Relaxed structures from a DFT study of AlMe3 adsorbed on bare anatase TiO2(001)

They can include metastable forms and reference structures, such as a clean host or a free molecule. Learned potentials proposed many of the starting structures, and made any amorphous part.

A slab (AlC3H9O72Ti36), relaxed in r2SCAN+rVV10 with the first 54 atoms held:
121
Lattice="11.3252 0 0 0 11.3252 0 0 0 29" pbc="T T F"
O 3.769 2.027 5
O 7.544 2.027 5
O 11.319 2.027 5
O 3.769 5.802 5
O 7.544 5.802 5
O 11.319 5.802 5
O 3.769 9.577 5
O 7.544 9.577 5
O 11.319 9.577 5
Ti 3.769 3.681 5.552
Ti 7.544 3.681 5.552
Ti 11.319 3.681 5.552
Ti 3.769 7.456 5.552
Ti 7.544 7.456 5.552
Ti 11.319 7.456 5.552
Ti 3.769 11.231 5.552
Ti 7.544 11.231 5.552
Ti 11.319 11.231 5.552
O 1.882 0.134 5.915
O 5.657 0.134 5.915
O 9.432 0.134 5.915
O 1.882 3.909 5.915
O 5.657 3.909 5.915
O 9.432 3.909 5.915
O 1.882 7.684 5.915
O 5.657 7.684 5.915
O 9.432 7.684 5.915
O 3.769 3.637 7.476
O 7.544 3.637 7.476
O 11.319 3.637 7.476
O 3.769 7.412 7.476
O 7.544 7.412 7.476
O 11.319 7.412 7.476
O 3.769 11.187 7.476
O 7.544 11.187 7.476
O 11.319 11.187 7.476
Ti 1.881 3.761 7.87
Ti 5.657 3.761 7.87
Ti 9.432 3.761 7.87
Ti 1.881 7.536 7.87
Ti 5.657 7.536 7.87
Ti 9.432 7.536 7.87
Ti 1.881 11.311 7.87
Ti 5.657 11.311 7.87
Ti 9.432 11.311 7.87
O 1.881 1.839 8.29
O 5.657 1.839 8.29
O 9.432 1.839 8.29
O 1.881 5.614 8.29
O 5.657 5.614 8.29
O 9.432 5.614 8.29
O 1.881 9.389 8.29
O 5.657 9.389 8.29
O 9.432 9.389 8.29
O 5.621 3.728 9.849
O 9.467 3.728 9.849
O 1.881 3.735 9.86
O 1.881 7.5 9.86
O 5.708 7.502 9.873
O 9.38 7.502 9.873
O 1.881 11.269 9.862
O 5.648 11.28 9.854
O 9.441 11.28 9.854
Ti 5.627 1.86 10.246
Ti 9.461 1.86 10.246
Ti 1.881 1.875 10.266
Ti 5.692 5.64 10.272
Ti 9.395 5.64 10.272
Ti 1.881 5.654 10.289
Ti 1.882 9.421 10.296
Ti 5.709 9.413 10.294
Ti 9.379 9.413 10.293
O 7.544 1.817 10.61
O 7.544 5.471 10.643
O 0.008 1.745 10.655
O 3.755 1.745 10.655
O 3.784 5.556 10.688
O 11.304 5.556 10.688
O 3.779 9.289 10.691
O 11.309 9.289 10.691
O 7.544 9.427 10.688
O 1.882 2.02 12.228
O 5.649 1.997 12.189
O 9.44 1.998 12.189
O 1.882 5.77 12.246
O 5.719 5.693 12.261
O 9.368 5.695 12.262
O 1.882 9.527 12.26
O 5.681 9.595 12.253
O 9.408 9.595 12.252
Ti 7.544 1.921 12.505
Ti 0.002 1.787 12.587
Ti 3.762 1.787 12.587
Ti 3.78 5.553 12.594
Ti 11.308 5.554 12.595
Ti 3.789 9.32 12.592
Ti 11.299 9.32 12.592
Ti 7.544 5.242 12.669
Ti 7.544 9.901 12.773
O 3.767 0.136 13.131
O 11.321 0.136 13.131
O 3.777 3.893 13.142
O 11.311 3.894 13.142
O 3.828 7.646 13.126
O 11.261 7.646 13.126
O 7.544 0.316 13.287
O 7.544 3.608 13.296
O 7.546 9.095 14.292
H 8.483 6.835 14.401
H 6.612 6.851 14.403
C 7.543 6.302 14.536
H 7.538 5.548 15.318
Al 7.569 8.183 15.81
H 10.133 8.104 15.982
H 5.011 8.11 16.076
C 9.31 8.224 16.694
C 5.86 8.235 16.756
H 9.472 9.175 17.212
H 5.721 9.192 17.269
H 9.418 7.436 17.446
H 5.779 7.456 17.52

A slab (AlC3H9O72Ti36), relaxed in r2SCAN+rVV10 with the first 54 atoms held:
121
Lattice="11.3252 0 0 0 11.3252 0 0 0 29" pbc="T T F"
O 3.769 2.027 5
O 7.544 2.027 5
O 11.319 2.027 5
O 3.769 5.802 5
O 7.544 5.802 5
O 11.319 5.802 5
O 3.769 9.577 5
O 7.544 9.577 5
O 11.319 9.577 5
Ti 3.769 3.681 5.552
Ti 7.544 3.681 5.552
Ti 11.319 3.681 5.552
Ti 3.769 7.456 5.552
Ti 7.544 7.456 5.552
Ti 11.319 7.456 5.552
Ti 3.769 11.231 5.552
Ti 7.544 11.231 5.552
Ti 11.319 11.231 5.552
O 1.882 0.134 5.915
O 5.657 0.134 5.915
O 9.432 0.134 5.915
O 1.882 3.909 5.915
O 5.657 3.909 5.915
O 9.432 3.909 5.915
O 1.882 7.684 5.915
O 5.657 7.684 5.915
O 9.432 7.684 5.915
O 3.769 3.637 7.476
O 7.544 3.637 7.476
O 11.319 3.637 7.476
O 3.769 7.412 7.476
O 7.544 7.412 7.476
O 11.319 7.412 7.476
O 3.769 11.187 7.476
O 7.544 11.187 7.476
O 11.319 11.187 7.476
Ti 1.881 3.761 7.87
Ti 5.657 3.761 7.87
Ti 9.432 3.761 7.87
Ti 1.881 7.536 7.87
Ti 5.657 7.536 7.87
Ti 9.432 7.536 7.87
Ti 1.881 11.311 7.87
Ti 5.657 11.311 7.87
Ti 9.432 11.311 7.87
O 1.881 1.839 8.29
O 5.657 1.839 8.29
O 9.432 1.839 8.29
O 1.881 5.614 8.29
O 5.657 5.614 8.29
O 9.432 5.614 8.29
O 1.881 9.389 8.29
O 5.657 9.389 8.29
O 9.432 9.389 8.29
O 1.898 3.732 9.844
O 9.418 3.732 9.844
O 5.658 3.728 9.855
O 1.886 7.497 9.86
O 5.658 7.508 9.861
O 9.43 7.497 9.859
O 1.821 11.277 9.869
O 5.658 11.271 9.86
O 9.495 11.277 9.868
Ti 1.866 1.861 10.274
Ti 5.658 1.872 10.272
Ti 9.45 1.861 10.274
Ti 1.905 5.637 10.253
Ti 9.411 5.637 10.253
Ti 5.658 5.652 10.266
Ti 1.82 9.415 10.302
Ti 5.658 9.427 10.296
Ti 9.495 9.415 10.302
O 11.32 5.517 10.65
O 3.768 1.736 10.656
O 7.547 1.736 10.656
O 11.32 1.854 10.69
O 3.776 5.527 10.663
O 7.54 5.528 10.663
O 3.753 9.32 10.695
O 7.563 9.32 10.695
O 11.32 9.234 10.755
O 5.658 2.046 12.222
O 1.891 2.105 12.209
O 9.425 2.105 12.209
O 1.879 5.752 12.217
O 5.658 5.807 12.225
O 9.437 5.752 12.217
O 1.831 9.556 12.245
O 9.485 9.556 12.245
O 5.658 9.553 12.259
Ti 11.32 5.6 12.533
Ti 3.768 1.822 12.575
Ti 7.547 1.822 12.574
Ti 11.32 2.171 12.64
Ti 3.778 5.578 12.591
Ti 7.537 5.578 12.591
Ti 3.75 9.337 12.595
Ti 7.566 9.337 12.595
Ti 11.321 9.158 12.853
O 3.752 0.167 13.121
O 7.563 0.167 13.12
O 3.745 7.666 13.124
O 7.57 7.667 13.124
O 3.787 3.934 13.161
O 7.529 3.934 13.161
O 11.32 7.458 13.171
O 11.32 3.946 13.259
O 11.32 0.737 13.67
H 1.697 8.636 14.478
H 9.619 8.64 14.479
H 2.399 10.254 14.718
H 8.906 10.253 14.716
C 1.521 9.624 14.905
C 9.786 9.628 14.908
Al 11.317 10.962 15.055
H 1.46 9.429 15.986
H 9.841 9.431 15.989
C 0.001 0.583 16.759
H 0.873 1.239 16.845
H 10.444 1.222 16.862
H 0.016 11.241 17.625

A slab (AlC3H9O72Ti36), relaxed in r2SCAN+rVV10 with the first 54 atoms held:
121
Lattice="11.3252 0 0 0 11.3252 0 0 0 29" pbc="T T F"
O 3.769 2.027 5
O 7.544 2.027 5
O 11.319 2.027 5
O 3.769 5.802 5
O 7.544 5.802 5
O 11.319 5.802 5
O 3.769 9.577 5
O 7.544 9.577 5
O 11.319 9.577 5
Ti 3.769 3.681 5.552
Ti 7.544 3.681 5.552
Ti 11.319 3.681 5.552
Ti 3.769 7.456 5.552
Ti 7.544 7.456 5.552
Ti 11.319 7.456 5.552
Ti 3.769 11.231 5.552
Ti 7.544 11.231 5.552
Ti 11.319 11.231 5.552
O 1.882 0.134 5.915
O 5.657 0.134 5.915
O 9.432 0.134 5.915
O 1.882 3.909 5.915
O 5.657 3.909 5.915
O 9.432 3.909 5.915
O 1.882 7.684 5.915
O 5.657 7.684 5.915
O 9.432 7.684 5.915
O 3.769 3.637 7.476
O 7.544 3.637 7.476
O 11.319 3.637 7.476
O 3.769 7.412 7.476
O 7.544 7.412 7.476
O 11.319 7.412 7.476
O 3.769 11.187 7.476
O 7.544 11.187 7.476
O 11.319 11.187 7.476
Ti 1.881 3.761 7.87
Ti 5.657 3.761 7.87
Ti 9.432 3.761 7.87
Ti 1.881 7.536 7.87
Ti 5.657 7.536 7.87
Ti 9.432 7.536 7.87
Ti 1.881 11.311 7.87
Ti 5.657 11.311 7.87
Ti 9.432 11.311 7.87
O 1.881 1.839 8.29
O 5.657 1.839 8.29
O 9.432 1.839 8.29
O 1.881 5.614 8.29
O 5.657 5.614 8.29
O 9.432 5.614 8.29
O 1.881 9.389 8.29
O 5.657 9.389 8.29
O 9.432 9.389 8.29
O 9.431 11.297 9.795
O 1.773 3.747 9.871
O 5.764 3.747 9.871
O 9.432 3.724 9.853
O 1.786 7.476 9.886
O 5.751 7.476 9.886
O 9.431 7.522 9.859
O 1.903 11.273 9.862
O 5.635 11.273 9.862
Ti 9.431 1.839 10.244
Ti 9.431 5.647 10.19
Ti 1.884 1.858 10.258
Ti 5.654 1.858 10.258
Ti 1.848 9.393 10.291
Ti 5.689 9.393 10.291
Ti 9.431 9.433 10.259
Ti 1.788 5.629 10.367
Ti 5.749 5.629 10.366
O 7.546 1.744 10.648
O 11.317 1.744 10.648
O 3.769 1.82 10.634
O 3.769 5.551 10.69
O 3.769 9.234 10.665
O 7.551 9.386 10.674
O 11.312 9.386 10.674
O 7.733 5.599 10.935
O 11.13 5.6 10.935
O 9.431 9.998 12.088
O 9.431 1.801 12.19
O 1.874 1.958 12.201
O 5.663 1.957 12.201
O 1.869 9.527 12.247
O 5.669 9.528 12.247
O 1.834 5.577 12.257
O 5.704 5.578 12.257
Ti 3.769 1.768 12.58
Ti 7.543 1.787 12.573
Ti 11.32 1.787 12.573
Ti 3.769 5.478 12.592
Ti 3.769 9.26 12.562
Ti 7.58 9.773 12.631
Ti 11.283 9.773 12.631
Ti 7.568 5.233 12.966
Ti 11.294 5.233 12.966
O 3.769 0.108 13.091
O 3.769 7.576 13.062
O 3.769 3.809 13.152
O 9.431 5.943 13.232
O 7.654 3.513 13.311
O 11.209 3.513 13.311
O 0.061 0.169 13.351
O 7.477 0.169 13.35
O 7.994 8.407 13.64
O 10.868 8.407 13.639
Al 9.431 7.528 14.243
H 1.249 6.877 14.695
H 6.285 6.877 14.695
C 0.822 5.877 14.756
C 6.714 5.878 14.757
H 1.612 5.135 14.918
H 5.925 5.135 14.919
H 0.115 5.81 15.586
H 7.421 5.813 15.586
C 9.431 7.355 16.185
H 9.431 6.327 16.555
H 8.551 7.845 16.61
H 10.312 7.845 16.609
